Relaxed structures from a DFT study of a Ga vacancy near the interface of pseudomorphic Al0.5Ga0.5N on GaN(0001)

They can include metastable forms and reference structures, such as a clean host or a free molecule. Learned potentials proposed many of the starting structures, and made any amorphous part.

A periodic cell (Al40Ga119N160, charge +1), relaxed in r2SCAN:
319
Lattice="12.7344 0 0 0 11.0283 0 0 0 25.6158" pbc="T T T"
N 0 1.839 0.728
N 3.18 1.837 0.682
N 6.368 1.839 0.728
N 9.547 1.837 0.684
N 1.588 4.594 0.678
N 4.776 4.597 0.724
N 7.956 4.594 0.682
N 11.142 4.596 0.728
N 3.184 7.353 0.716
N 6.363 7.351 0.679
N 9.551 7.354 0.729
N 12.732 7.35 0.68
N 1.593 10.11 0.727
N 4.772 10.108 0.68
N 7.959 10.111 0.73
N 11.139 10.108 0.685
Ga 1.596 0.923 1.348
Ga 4.769 0.917 1.336
Ga 11.136 0.916 1.338
Ga 0.003 3.679 1.347
Ga 3.177 3.674 1.333
Ga 6.373 3.679 1.347
Ga 9.544 3.673 1.338
Ga 1.587 6.431 1.332
Ga 4.778 6.438 1.344
Ga 7.953 6.429 1.336
Ga 11.146 6.435 1.348
Ga 3.188 9.19 1.344
Ga 6.361 9.187 1.335
Ga 12.727 9.186 1.335
Ga 7.964 0.923 1.35
Ga 9.555 9.193 1.351
N 1.591 0.92 3.303
N 4.771 0.918 3.295
N 7.958 0.921 3.304
N 11.138 0.918 3.297
N 0 3.678 3.302
N 3.179 3.676 3.293
N 6.365 3.678 3.301
N 9.546 3.676 3.296
N 1.588 6.432 3.292
N 4.774 6.435 3.299
N 7.954 6.433 3.295
N 11.142 6.435 3.303
N 3.183 9.191 3.3
N 6.362 9.189 3.294
N 9.55 9.192 3.304
N 12.73 9.189 3.295
Ga 3.181 1.838 3.934
Ga 6.363 1.838 3.932
Ga 9.548 1.839 3.937
Ga 12.73 1.837 3.932
Ga 1.589 4.596 3.935
Ga 4.771 4.596 3.931
Ga 7.956 4.596 3.936
Ga 11.139 4.595 3.932
Ga 3.179 7.351 3.931
Ga 6.364 7.353 3.935
Ga 9.547 7.352 3.932
Ga 12.733 7.352 3.935
Ga 1.589 10.108 3.931
Ga 4.772 10.109 3.934
Ga 7.955 10.109 3.932
Ga 11.141 10.11 3.936
N 3.182 1.839 5.889
N 6.364 1.838 5.888
N 9.549 1.839 5.891
N 12.732 1.838 5.888
N 1.59 4.595 5.889
N 4.772 4.595 5.887
N 7.957 4.596 5.89
N 11.14 4.595 5.888
N 3.181 7.352 5.887
N 6.365 7.353 5.889
N 9.548 7.352 5.888
N 12.733 7.352 5.889
N 1.59 10.109 5.887
N 4.773 10.11 5.889
N 7.956 10.109 5.888
N 11.141 10.11 5.89
Ga 1.59 0.919 6.525
Ga 4.774 0.919 6.525
Ga 7.957 0.919 6.526
Ga 11.142 0.919 6.527
Ga 3.183 3.676 6.526
Ga 6.365 3.676 6.526
Ga 9.55 3.676 6.527
Ga 12.733 3.676 6.526
Ga 1.591 6.433 6.526
Ga 4.774 6.433 6.526
Ga 7.958 6.434 6.526
Ga 11.141 6.433 6.526
Ga -0.001 9.19 6.526
Ga 3.182 9.19 6.525
Ga 6.366 9.19 6.526
Ga 9.549 9.19 6.526
N 1.589 0.919 8.481
N 4.773 0.919 8.478
N 7.956 0.92 8.481
N 11.14 0.92 8.479
N 3.181 3.676 8.479
N 6.364 3.676 8.481
N 9.548 3.677 8.479
N 12.731 3.676 8.481
N 1.589 6.433 8.478
N 4.772 6.433 8.48
N 7.957 6.434 8.479
N 11.14 6.433 8.481
N 3.181 9.19 8.48
N 6.364 9.191 8.479
N 9.548 9.19 8.481
N 12.732 9.19 8.479
Ga 3.182 1.838 9.116
Ga 6.363 1.837 9.119
Ga 9.549 1.839 9.117
Ga 12.73 1.837 9.119
Ga 1.589 4.596 9.117
Ga 4.771 4.595 9.12
Ga 7.957 4.596 9.117
Ga 11.138 4.594 9.12
Ga 3.179 7.351 9.118
Ga 6.365 7.353 9.116
Ga 9.547 7.352 9.119
Ga 12.733 7.352 9.117
Ga 1.588 10.108 9.119
Ga 4.773 10.11 9.116
Ga 7.955 10.109 9.118
Ga 11.14 10.11 9.116
N 3.183 1.838 11.068
N 6.363 1.836 11.074
N 9.551 1.84 11.069
N 12.73 1.836 11.075
N 1.591 4.596 11.069
N 4.771 4.594 11.075
N 7.959 4.596 11.068
N 11.138 4.593 11.075
N 0.001 7.353 11.069
N 3.179 7.35 11.073
N 6.367 7.353 11.068
N 9.547 7.351 11.074
N 1.588 10.107 11.074
N 4.775 10.11 11.068
N 7.955 10.109 11.073
N 11.143 10.111 11.068
Ga 1.592 0.919 11.704
Ga 4.772 0.918 11.715
Ga 7.959 0.92 11.705
Ga 11.139 0.918 11.716
Ga 0 3.676 11.705
Ga 3.179 3.674 11.714
Ga 6.367 3.677 11.704
Ga 9.547 3.675 11.717
Ga 1.589 6.432 11.716
Ga 4.774 6.434 11.705
Ga 7.956 6.432 11.714
Ga 11.143 6.434 11.705
Ga 3.184 9.189 11.705
Ga 6.365 9.19 11.712
Ga 9.551 9.191 11.705
Ga 12.73 9.189 11.713
N 1.622 0.936 13.656
N 4.743 0.9 13.679
N 7.99 0.938 13.656
N 11.11 0.901 13.68
N 0.03 3.693 13.656
N 3.15 3.654 13.676
N 6.399 3.694 13.655
N 9.518 3.659 13.681
N 1.561 6.414 13.68
N 7.928 6.415 13.678
N 4.805 6.451 13.657
N 11.174 6.451 13.655
N 3.214 9.205 13.658
N 6.337 9.174 13.674
N 9.582 9.209 13.655
N 12.701 9.172 13.676
Ga 0.001 1.838 14.276
Al 3.183 1.836 14.264
Ga 6.367 1.838 14.275
Al 9.55 1.839 14.263
Al 1.592 4.593 14.262
Ga 4.774 4.593 14.269
Al 7.958 4.596 14.263
Ga 11.143 4.596 14.276
Ga 3.183 7.349 14.281
Al 0.001 7.353 14.26
Al 6.368 7.355 14.255
Ga 9.552 7.354 14.274
Ga 1.591 10.107 14.271
Al 4.777 10.107 14.258
Ga 7.96 10.111 14.275
Al 11.142 10.109 14.262
N 6.34 7.34 16.146
N 3.151 1.812 16.161
N 9.518 1.822 16.158
N 0.03 1.851 16.234
N 6.397 1.855 16.233
N 1.56 4.569 16.153
N 4.8 4.604 16.222
N 7.923 4.579 16.16
N 11.173 4.612 16.235
N 12.7 7.338 16.15
N 9.582 7.371 16.232
N 1.617 10.121 16.226
N 4.748 10.087 16.151
N 7.991 10.129 16.234
N 11.109 10.091 16.158
N 3.213 7.362 16.25
Al 1.597 0.913 16.799
Ga 4.768 0.908 16.803
Al 7.964 0.924 16.797
Ga 11.134 0.915 16.801
Al 0.005 3.677 16.799
Ga 3.173 3.668 16.8
Al 6.367 3.681 16.796
Ga 9.541 3.674 16.802
Ga 1.587 6.428 16.825
Al 4.786 6.432 16.797
Ga 7.949 6.433 16.798
Al 11.152 6.436 16.794
Al 3.19 9.186 16.804
Ga 6.361 9.186 16.801
Al 9.556 9.194 16.796
Ga 12.725 9.183 16.801
N 5.014 6.344 18.643
N 1.615 0.943 18.697
N 7.999 0.943 18.694
N 0.012 3.667 18.696
N 6.405 3.687 18.694
N 1.339 6.293 18.71
N 11.157 6.45 18.694
N 9.586 9.214 18.694
N 3.223 9.419 18.652
N 4.757 0.916 18.765
N 11.101 0.898 18.763
N 3.146 3.647 18.765
N 9.514 3.658 18.765
N 7.949 6.418 18.761
N 6.348 9.18 18.765
N 12.692 9.178 18.766
Al 3.178 1.825 19.333
Ga 6.384 1.84 19.34
Al 9.546 1.839 19.334
Ga 12.728 1.828 19.341
Al 1.577 4.562 19.343
Ga 4.763 4.592 19.343
Al 7.952 4.596 19.333
Ga 11.145 4.597 19.334
Al 6.381 7.372 19.35
Ga 9.556 7.373 19.344
Al 12.71 7.37 19.35
Ga 1.589 10.099 19.346
Al 4.795 10.114 19.349
Ga 7.973 10.121 19.335
Al 11.133 10.112 19.335
N 3.147 1.814 21.228
N 9.514 1.82 21.228
N 1.551 4.562 21.234
N 7.922 4.578 21.226
N 6.344 7.339 21.235
N 12.686 7.339 21.238
N 4.751 10.098 21.237
N 11.104 10.091 21.229
N 0.024 1.854 21.301
N 6.403 1.856 21.3
N 4.807 4.6 21.3
N 11.17 4.615 21.297
N 9.581 7.376 21.301
N 1.612 10.135 21.303
N 7.993 10.13 21.299
N 3.207 7.369 21.483
Ga 1.574 6.423 21.83
Al 4.795 6.425 21.838
Al 3.186 9.213 21.843
Al 1.591 0.926 21.868
Ga 4.769 0.921 21.868
Al 7.966 0.923 21.869
Ga 11.129 0.914 21.869
Ga 3.173 3.667 21.866
Al 6.375 3.676 21.866
Ga 9.54 3.672 21.864
Al 12.73 3.675 21.869
Ga 7.955 6.428 21.869
Al 11.141 6.435 21.87
Ga 6.363 9.19 21.872
Al 9.555 9.197 21.871
Ga 12.721 9.191 21.872
N 1.625 0.942 23.764
N 4.742 0.903 23.827
N 7.995 0.941 23.764
N 11.105 0.899 23.828
N 0.03 3.695 23.763
N 3.148 3.653 23.826
N 6.403 3.697 23.762
N 9.514 3.656 23.825
N 1.55 6.409 23.825
N 4.815 6.45 23.759
N 7.926 6.413 23.827
N 11.173 6.453 23.765
N 3.217 9.22 23.764
N 6.335 9.173 23.829
N 9.585 9.212 23.766
N 12.696 9.173 23.83
Ga 0.001 1.84 24.391
Al 3.179 1.834 24.399
Ga 6.373 1.841 24.391
Al 9.546 1.838 24.4
Al 1.585 4.587 24.392
Ga 4.778 4.592 24.384
Al 7.956 4.594 24.399
Ga 11.144 4.597 24.391
Ga 3.186 7.355 24.369
Al 6.369 7.354 24.394
Ga 9.554 7.357 24.392
Al 12.725 7.351 24.394
Ga 1.591 10.115 24.388
Al 4.777 10.112 24.395
Ga 7.966 10.115 24.393
Al 11.136 10.11 24.402

A periodic cell (Al40Ga119N160, charge +4, net moment 1 μB), relaxed in HSE06:
319
Lattice="12.7344 0 0 0 11.0283 0 0 0 25.6158" pbc="T T T"
N 0.013 1.826 0.729
N 3.189 1.825 0.689
N 6.375 1.827 0.736
N 9.557 1.826 0.686
N 1.597 4.584 0.69
N 4.784 4.589 0.725
N 7.965 4.583 0.69
N 11.154 4.586 0.73
N 0.008 7.34 0.688
N 3.191 7.341 0.695
N 6.369 7.339 0.678
N 9.562 7.344 0.735
N 1.61 10.093 0.71
N 4.772 10.091 0.664
N 7.969 10.101 0.734
N 11.151 10.097 0.687
Ga 1.606 0.907 1.368
Ga 4.776 0.9 1.355
Ga 7.973 0.913 1.375
Ga 11.143 0.907 1.359
Ga 0.009 3.666 1.375
Ga 3.188 3.661 1.362
Ga 6.38 3.669 1.372
Ga 9.553 3.662 1.359
Ga 1.596 6.421 1.358
Ga 4.787 6.427 1.366
Ga 7.96 6.42 1.357
Ga 11.153 6.423 1.376
Ga 0.005 9.181 1.357
Ga 3.197 9.178 1.366
Ga 6.366 9.177 1.351
Ga 9.564 9.185 1.375
N 1.597 0.909 3.309
N 4.775 0.907 3.302
N 7.963 0.914 3.314
N 11.144 0.912 3.305
N 0.006 3.67 3.313
N 3.185 3.668 3.305
N 6.369 3.671 3.312
N 9.552 3.67 3.304
N 1.596 6.428 3.301
N 4.776 6.43 3.306
N 7.957 6.428 3.303
N 11.149 6.428 3.314
N 0.004 9.184 3.302
N 3.188 9.181 3.306
N 6.365 9.183 3.299
N 9.556 9.186 3.314
Ga 0.003 1.829 3.948
Ga 6.367 1.831 3.947
Ga 4.777 4.59 3.948
Ga 7.962 4.59 3.949
Ga 11.144 4.588 3.949
Ga 6.369 7.348 3.95
Ga 9.551 7.346 3.947
Ga 7.958 10.103 3.947
Ga 3.187 1.83 3.951
Ga 9.554 1.833 3.95
Ga 1.596 4.59 3.951
Ga 0.005 7.348 3.952
Ga 3.185 7.346 3.952
Ga 1.596 10.101 3.95
Ga 4.778 10.102 3.952
Ga 11.147 10.104 3.951
N 0 1.835 5.901
N 3.182 1.835 5.905
N 6.362 1.836 5.902
N 9.548 1.837 5.901
N 1.591 4.596 5.902
N 4.772 4.596 5.902
N 7.956 4.594 5.9
N 11.14 4.593 5.9
N 9.547 7.35 5.899
N 0 7.351 5.905
N 3.181 7.352 5.906
N 6.362 7.352 5.904
N 1.592 10.106 5.905
N 4.771 10.106 5.906
N 7.953 10.106 5.901
N 11.142 10.107 5.903
Ga 1.589 0.916 6.536
Ga 4.773 0.916 6.537
Ga 7.955 0.918 6.53
Ga 11.139 0.919 6.529
Ga 3.182 3.675 6.53
Ga 6.364 3.675 6.53
Ga 9.547 3.675 6.53
Ga 12.731 3.675 6.529
Ga 1.591 6.433 6.537
Ga 4.771 6.433 6.537
Ga 7.955 6.431 6.53
Ga 11.138 6.431 6.529
Ga -0.001 9.19 6.535
Ga 3.181 9.189 6.541
Ga 6.363 9.19 6.536
Ga 9.546 9.188 6.529
N 1.585 0.918 8.503
N 4.769 0.917 8.503
N 7.951 0.923 8.492
N 11.134 0.923 8.487
N 3.177 3.678 8.49
N 6.359 3.68 8.492
N 9.541 3.68 8.489
N 12.727 3.679 8.491
N 1.588 6.437 8.502
N 4.764 6.438 8.504
N 7.95 6.436 8.489
N 11.133 6.436 8.491
N 3.177 9.193 8.512
N 6.355 9.195 8.502
N 9.541 9.192 8.491
N 12.731 9.196 8.5
Ga 3.179 1.845 9.111
Ga 6.362 1.844 9.114
Ga 9.543 1.844 9.109
Ga 12.722 1.842 9.108
Ga 1.585 4.594 9.109
Ga 4.768 4.595 9.113
Ga 7.952 4.6 9.113
Ga 11.131 4.597 9.11
Ga 3.175 7.356 9.128
Ga 6.363 7.355 9.111
Ga 9.539 7.354 9.111
Ga 12.723 7.354 9.106
Ga 1.585 10.111 9.126
Ga 4.768 10.112 9.128
Ga 7.951 10.115 9.112
Ga 11.131 10.116 9.104
N 6.356 1.85 11.086
N 9.54 1.848 11.076
N 12.716 1.844 11.078
N 3.177 1.853 11.081
N 1.583 4.597 11.078
N 4.762 4.6 11.084
N 7.947 4.605 11.082
N 11.125 4.599 11.079
N 3.169 7.365 11.127
N 6.36 7.36 11.08
N 9.531 7.358 11.082
N 12.718 7.357 11.074
N 1.585 10.113 11.124
N 4.76 10.114 11.125
N 7.944 10.119 11.083
N 11.128 10.12 11.071
Ga 1.58 0.948 11.678
Ga 4.766 0.944 11.698
Ga 7.951 0.931 11.691
Ga 11.124 0.927 11.696
Ga 3.174 3.689 11.706
Ga 6.358 3.689 11.698
Ga 9.534 3.682 11.701
Ga 12.717 3.684 11.684
Ga 1.56 6.428 11.686
Ga 4.78 6.433 11.685
Ga 7.945 6.438 11.708
Ga 11.122 6.437 11.684
Ga 3.173 9.2 11.712
Ga 6.37 9.188 11.7
Ga 9.538 9.198 11.685
Ga 12.701 9.19 11.681
N 4.741 0.936 13.684
N 11.095 0.913 13.68
N 1.605 0.977 13.652
N 7.975 0.952 13.663
N 0.006 3.704 13.654
N 3.148 3.679 13.698
N 6.38 3.716 13.676
N 9.502 3.671 13.683
N 1.524 6.408 13.674
N 7.906 6.429 13.696
N 4.805 6.451 13.661
N 11.146 6.458 13.652
N 6.343 9.176 13.688
N 9.563 9.216 13.654
N 12.664 9.178 13.666
N 3.196 9.219 13.866
Al 3.175 1.861 14.246
Al 9.536 1.855 14.243
Al 1.565 4.585 14.239
Ga 3.162 7.258 14.193
Al 12.697 7.356 14.227
Al 11.106 10.124 14.235
Ga 1.482 10.177 14.186
Al 4.842 10.168 14.203
Ga 6.371 1.87 14.262
Ga 12.704 1.863 14.251
Ga 4.77 4.609 14.285
Al 7.947 4.609 14.251
Ga 11.121 4.607 14.252
Al 6.353 7.359 14.264
Ga 9.532 7.364 14.251
Ga 7.964 10.13 14.253
N 1.543 4.579 16.147
N 12.672 7.349 16.135
Al 3.159 9.209 16.051
N 4.761 10.124 16.148
N 11.093 10.103 16.145
N 3.144 1.837 16.162
N 9.508 1.836 16.152
N 0.016 1.862 16.228
N 6.382 1.889 16.242
N 7.911 4.593 16.161
N 11.155 4.622 16.227
N 6.291 7.35 16.2
N 3.168 7.37 16.221
N 9.554 7.381 16.226
N 7.978 10.148 16.23
N 1.58 10.151 16.21
N 4.778 4.677 16.297
Ga 1.544 6.436 16.729
Ga 12.696 9.19 16.738
Al 1.584 0.941 16.751
Ga 4.763 0.946 16.762
Al 7.956 0.947 16.771
Ga 11.116 0.926 16.767
Ga 3.157 3.692 16.784
Al 6.356 3.718 16.788
Ga 9.528 3.684 16.78
Al 12.715 3.686 16.764
Ga 7.937 6.436 16.774
Al 11.117 6.441 16.764
Al 4.718 6.507 16.817
Ga 6.367 9.206 16.764
Al 9.541 9.202 16.761
N 1.631 0.94 18.669
N 4.754 0.922 18.743
N 11.101 0.896 18.745
N 7.989 0.963 18.681
N 0.01 3.684 18.675
N 6.376 3.755 18.696
N 1.309 6.272 18.664
N 7.913 6.42 18.747
N 11.143 6.453 18.673
N 6.385 9.188 18.747
N 9.582 9.204 18.669
N 12.671 9.167 18.729
N 3.148 3.655 18.767
N 9.506 3.667 18.753
N 4.688 6.595 18.881
Al 3.186 1.832 19.335
Ga 6.415 1.912 19.326
Al 9.546 1.854 19.322
Ga 12.691 1.867 19.316
Al 1.566 4.516 19.325
Al 7.959 4.607 19.333
Ga 11.129 4.602 19.318
Ga 9.546 7.36 19.317
Al 12.65 7.361 19.32
Al 11.085 10.116 19.315
Ga 8.04 10.152 19.325
Ga 4.754 4.566 19.388
Al 6.466 7.406 19.371
Ga 1.274 10.284 19.403
Al 5.126 10.303 19.432
N 3.846 7.505 19.535
N 3.697 7.444 20.788
N 3.161 1.808 21.217
N 9.532 1.81 21.212
N 1.56 4.527 21.211
N 7.941 4.569 21.222
N 6.426 7.338 21.232
N 12.687 7.33 21.204
N 1.644 10.098 21.239
N 4.796 10.118 21.206
N 11.129 10.073 21.204
N 0.042 1.818 21.27
N 6.42 1.847 21.278
N 4.83 4.559 21.311
N 11.188 4.603 21.282
N 9.597 7.373 21.274
N 8.017 10.13 21.279
Al 3.244 9.259 21.786
Al 1.616 0.936 21.886
Al 7.99 0.92 21.878
Ga 11.13 0.895 21.876
Ga 4.79 0.959 21.902
Ga 3.19 3.646 21.905
Al 6.419 3.65 21.892
Al 12.709 3.614 21.876
Ga 9.551 3.653 21.877
Al 4.967 6.34 21.86
Ga 8.014 6.405 21.896
Al 11.103 6.415 21.875
Ga 6.429 9.175 21.911
Al 9.574 9.187 21.878
Ga 12.707 9.166 21.902
Ga 1.266 6.22 21.963
N 4.822 6.445 23.71
N 3.237 9.167 23.654
N 1.643 0.915 23.751
N 4.753 0.886 23.822
N 8.006 0.93 23.758
N 11.121 0.886 23.815
N 3.16 3.638 23.829
N 9.531 3.646 23.819
N 0.049 3.678 23.75
N 6.418 3.683 23.766
N 1.566 6.395 23.801
N 7.944 6.4 23.828
N 11.194 6.442 23.751
N 6.353 9.162 23.824
N 9.601 9.2 23.757
N 12.715 9.158 23.818
Ga 0.013 1.818 24.417
Al 3.191 1.815 24.43
Ga 6.394 1.828 24.425
Al 9.558 1.827 24.419
Al 1.599 4.546 24.44
Ga 4.798 4.578 24.414
Al 7.972 4.578 24.427
Ga 11.156 4.582 24.415
Ga 3.216 7.341 24.385
Al 6.385 7.34 24.417
Al 12.719 7.35 24.439
Ga 9.568 7.35 24.423
Ga 1.617 10.09 24.396
Al 4.787 10.089 24.4
Ga 7.988 10.112 24.422
Al 11.143 10.102 24.424

A periodic cell (Al40Ga119N160, charge +4, net moment 1 μB), relaxed in HSE06:
319
Lattice="12.7344 0 0 0 11.0283 0 0 0 25.6158" pbc="T T T"
N 0.011 1.825 0.73
N 3.187 1.824 0.689
N 6.373 1.826 0.737
N 9.556 1.825 0.687
N 1.596 4.583 0.691
N 4.782 4.588 0.725
N 7.964 4.582 0.691
N 11.153 4.585 0.731
N 0.006 7.339 0.689
N 3.19 7.34 0.696
N 6.367 7.338 0.679
N 9.561 7.343 0.736
N 1.609 10.092 0.71
N 4.771 10.09 0.665
N 7.967 10.099 0.735
N 11.15 10.096 0.687
Ga 1.605 0.906 1.369
Ga 4.775 0.899 1.356
Ga 7.972 0.912 1.375
Ga 11.142 0.905 1.36
Ga 0.008 3.665 1.375
Ga 3.187 3.66 1.362
Ga 6.379 3.668 1.372
Ga 9.552 3.661 1.359
Ga 1.595 6.42 1.359
Ga 4.786 6.426 1.367
Ga 7.959 6.418 1.358
Ga 11.152 6.422 1.377
Ga 0.004 9.18 1.358
Ga 3.196 9.177 1.367
Ga 6.365 9.176 1.352
Ga 9.563 9.184 1.376
N 1.596 0.908 3.31
N 4.774 0.906 3.302
N 7.961 0.913 3.315
N 11.143 0.911 3.305
N 0.004 3.669 3.314
N 3.184 3.667 3.306
N 6.368 3.67 3.313
N 9.551 3.668 3.304
N 1.595 6.427 3.301
N 4.775 6.429 3.307
N 7.956 6.427 3.304
N 11.148 6.427 3.315
N 0.003 9.183 3.302
N 3.187 9.181 3.306
N 6.364 9.182 3.299
N 9.554 9.185 3.315
Ga 0.002 1.828 3.949
Ga 6.365 1.83 3.948
Ga 4.776 4.589 3.949
Ga 7.96 4.589 3.949
Ga 11.142 4.587 3.949
Ga 9.55 7.345 3.948
Ga 7.957 10.102 3.948
Ga 3.186 1.829 3.951
Ga 9.553 1.832 3.951
Ga 1.594 4.589 3.951
Ga 0.004 7.347 3.952
Ga 3.184 7.345 3.953
Ga 6.367 7.347 3.951
Ga 1.594 10.1 3.951
Ga 4.777 10.101 3.953
Ga 11.146 10.103 3.952
N -0.001 1.834 5.902
N 3.181 1.834 5.905
N 6.36 1.834 5.902
N 9.547 1.836 5.902
N 1.589 4.595 5.903
N 4.771 4.595 5.902
N 7.955 4.593 5.9
N 11.139 4.592 5.901
N 9.546 7.349 5.9
N -0.001 7.35 5.906
N 3.18 7.351 5.906
N 6.361 7.351 5.904
N 1.591 10.105 5.905
N 4.77 10.105 5.906
N 7.952 10.105 5.902
N 11.141 10.105 5.904
Ga 1.588 0.915 6.536
Ga 4.772 0.915 6.538
Ga 7.954 0.917 6.53
Ga 11.138 0.918 6.529
Ga 3.18 3.674 6.53
Ga 6.363 3.674 6.531
Ga 9.546 3.674 6.531
Ga 12.73 3.674 6.53
Ga 1.59 6.431 6.537
Ga 4.77 6.432 6.537
Ga 7.954 6.43 6.53
Ga 11.137 6.43 6.529
Ga 3.18 9.188 6.541
Ga 6.362 9.189 6.537
Ga 9.545 9.187 6.529
Ga 12.732 9.189 6.536
N 1.584 0.917 8.504
N 4.768 0.916 8.504
N 7.949 0.922 8.493
N 11.132 0.922 8.488
N 3.176 3.677 8.491
N 6.358 3.679 8.493
N 9.54 3.679 8.49
N 12.726 3.678 8.491
N 1.587 6.436 8.503
N 4.763 6.437 8.505
N 7.949 6.435 8.49
N 11.132 6.435 8.491
N 3.176 9.192 8.513
N 6.354 9.194 8.502
N 9.54 9.191 8.491
N 12.729 9.194 8.501
Ga 3.177 1.844 9.112
Ga 6.361 1.843 9.115
Ga 9.542 1.843 9.11
Ga 12.72 1.841 9.109
Ga 1.584 4.593 9.109
Ga 4.766 4.594 9.113
Ga 7.95 4.598 9.114
Ga 11.13 4.596 9.11
Ga 3.174 7.355 9.128
Ga 6.362 7.354 9.112
Ga 9.538 7.353 9.112
Ga 12.722 7.353 9.107
Ga 1.584 10.11 9.126
Ga 4.767 10.111 9.129
Ga 7.95 10.114 9.113
Ga 11.13 10.115 9.105
N 6.355 1.849 11.087
N 9.539 1.847 11.077
N 12.715 1.843 11.078
N 3.176 1.852 11.082
N 1.582 4.596 11.079
N 4.761 4.599 11.085
N 7.946 4.604 11.083
N 11.124 4.598 11.079
N 3.168 7.364 11.128
N 6.359 7.359 11.081
N 9.53 7.357 11.083
N 12.716 7.356 11.075
N 1.583 10.112 11.124
N 4.759 10.114 11.126
N 7.943 10.118 11.084
N 11.126 10.119 11.071
Ga 1.579 0.947 11.679
Ga 4.765 0.943 11.699
Ga 7.95 0.93 11.692
Ga 11.123 0.926 11.697
Ga 3.172 3.688 11.707
Ga 6.357 3.688 11.699
Ga 9.533 3.681 11.701
Ga 12.716 3.683 11.685
Ga 1.559 6.427 11.687
Ga 4.779 6.432 11.685
Ga 7.944 6.437 11.708
Ga 11.12 6.436 11.685
Ga 3.172 9.198 11.713
Ga 6.368 9.187 11.701
Ga 9.537 9.197 11.685
Ga 12.7 9.189 11.682
N 4.74 0.935 13.684
N 11.094 0.912 13.68
N 1.604 0.976 13.652
N 7.973 0.951 13.663
N 0.005 3.703 13.655
N 3.147 3.678 13.698
N 6.379 3.715 13.677
N 9.5 3.67 13.683
N 1.523 6.407 13.674
N 7.905 6.428 13.697
N 4.804 6.45 13.661
N 11.145 6.457 13.653
N 6.342 9.175 13.689
N 9.562 9.215 13.655
N 12.662 9.177 13.667
N 3.195 9.218 13.866
Al 3.173 1.86 14.246
Al 9.535 1.853 14.244
Al 1.563 4.583 14.239
Ga 3.161 7.257 14.194
Al 12.695 7.355 14.228
Al 11.105 10.123 14.236
Ga 1.481 10.176 14.186
Al 4.84 10.167 14.204
Ga 6.37 1.869 14.263
Ga 12.702 1.862 14.252
Ga 4.769 4.608 14.286
Al 7.946 4.608 14.252
Ga 11.12 4.606 14.252
Al 6.352 7.358 14.265
Ga 9.531 7.363 14.251
Ga 7.963 10.129 14.253
N 1.542 4.577 16.148
N 12.671 7.348 16.136
Al 3.158 9.208 16.052
N 4.76 10.123 16.148
N 11.092 10.102 16.146
N 3.143 1.836 16.163
N 9.507 1.835 16.153
N 0.014 1.861 16.228
N 6.381 1.888 16.243
N 7.91 4.592 16.162
N 11.154 4.621 16.227
N 6.29 7.349 16.2
N 3.167 7.369 16.222
N 9.553 7.38 16.226
N 1.578 10.15 16.211
N 7.976 10.146 16.23
N 4.777 4.676 16.297
Ga 1.543 6.435 16.73
Ga 12.695 9.189 16.739
Al 1.583 0.94 16.752
Ga 4.761 0.945 16.763
Al 7.955 0.946 16.772
Ga 11.115 0.925 16.768
Ga 3.156 3.691 16.784
Al 6.355 3.717 16.788
Ga 9.527 3.683 16.781
Al 12.714 3.685 16.765
Ga 7.936 6.435 16.774
Al 11.116 6.44 16.764
Al 4.716 6.506 16.818
Ga 6.366 9.205 16.765
Al 9.54 9.2 16.762
N 1.63 0.939 18.67
N 4.753 0.921 18.743
N 11.099 0.895 18.746
N 7.987 0.962 18.682
N 0.009 3.683 18.675
N 6.374 3.754 18.697
N 1.307 6.271 18.665
N 7.912 6.419 18.747
N 11.142 6.452 18.674
N 6.384 9.187 18.748
N 9.581 9.203 18.669
N 12.669 9.166 18.729
N 3.147 3.654 18.768
N 9.505 3.666 18.753
N 4.687 6.594 18.881
Al 3.185 1.831 19.335
Ga 6.413 1.911 19.326
Al 9.545 1.853 19.322
Ga 12.69 1.866 19.316
Al 1.565 4.515 19.325
Al 7.958 4.606 19.333
Ga 11.128 4.601 19.319
Ga 9.545 7.359 19.318
Al 12.649 7.36 19.321
Al 11.083 10.114 19.315
Ga 8.039 10.151 19.326
Ga 4.753 4.565 19.388
Al 6.465 7.405 19.372
Ga 1.273 10.283 19.404
Al 5.125 10.302 19.432
N 3.844 7.504 19.536
N 3.696 7.443 20.789
N 3.16 1.807 21.218
N 9.531 1.809 21.212
N 1.559 4.526 21.212
N 7.94 4.568 21.223
N 6.425 7.336 21.233
N 12.686 7.329 21.205
N 1.643 10.097 21.24
N 4.795 10.117 21.206
N 11.128 10.072 21.204
N 0.041 1.816 21.27
N 6.419 1.846 21.279
N 4.829 4.558 21.312
N 11.187 4.602 21.283
N 9.595 7.372 21.275
N 8.015 10.129 21.28
Al 3.243 9.258 21.787
Al 1.615 0.934 21.886
Al 7.989 0.919 21.878
Ga 11.128 0.894 21.876
Ga 4.789 0.957 21.903
Ga 3.189 3.645 21.906
Al 6.417 3.649 21.892
Al 12.708 3.613 21.876
Ga 9.55 3.652 21.877
Al 4.965 6.338 21.86
Ga 8.013 6.403 21.896
Al 11.101 6.414 21.876
Ga 6.428 9.174 21.912
Al 9.573 9.186 21.879
Ga 12.705 9.165 21.903
Ga 1.265 6.219 21.964
N 4.82 6.443 23.71
N 3.236 9.166 23.655
N 1.642 0.914 23.752
N 4.751 0.884 23.823
N 8.005 0.929 23.759
N 11.119 0.885 23.816
N 3.159 3.637 23.83
N 9.53 3.645 23.82
N 0.048 3.677 23.751
N 6.417 3.682 23.767
N 1.565 6.394 23.802
N 7.942 6.399 23.828
N 11.192 6.441 23.752
N 6.351 9.161 23.825
N 9.6 9.199 23.758
N 12.714 9.157 23.819
Ga 0.011 1.817 24.417
Al 3.19 1.814 24.43
Ga 6.392 1.827 24.426
Al 9.557 1.826 24.42
Al 1.598 4.545 24.44
Ga 4.796 4.577 24.414
Al 7.971 4.577 24.427
Ga 11.154 4.581 24.416
Ga 3.215 7.34 24.385
Al 6.384 7.338 24.418
Ga 9.567 7.349 24.424
Al 12.717 7.349 24.439
Ga 1.616 10.089 24.397
Al 4.786 10.088 24.4
Ga 7.987 10.111 24.423
Al 11.142 10.101 24.425
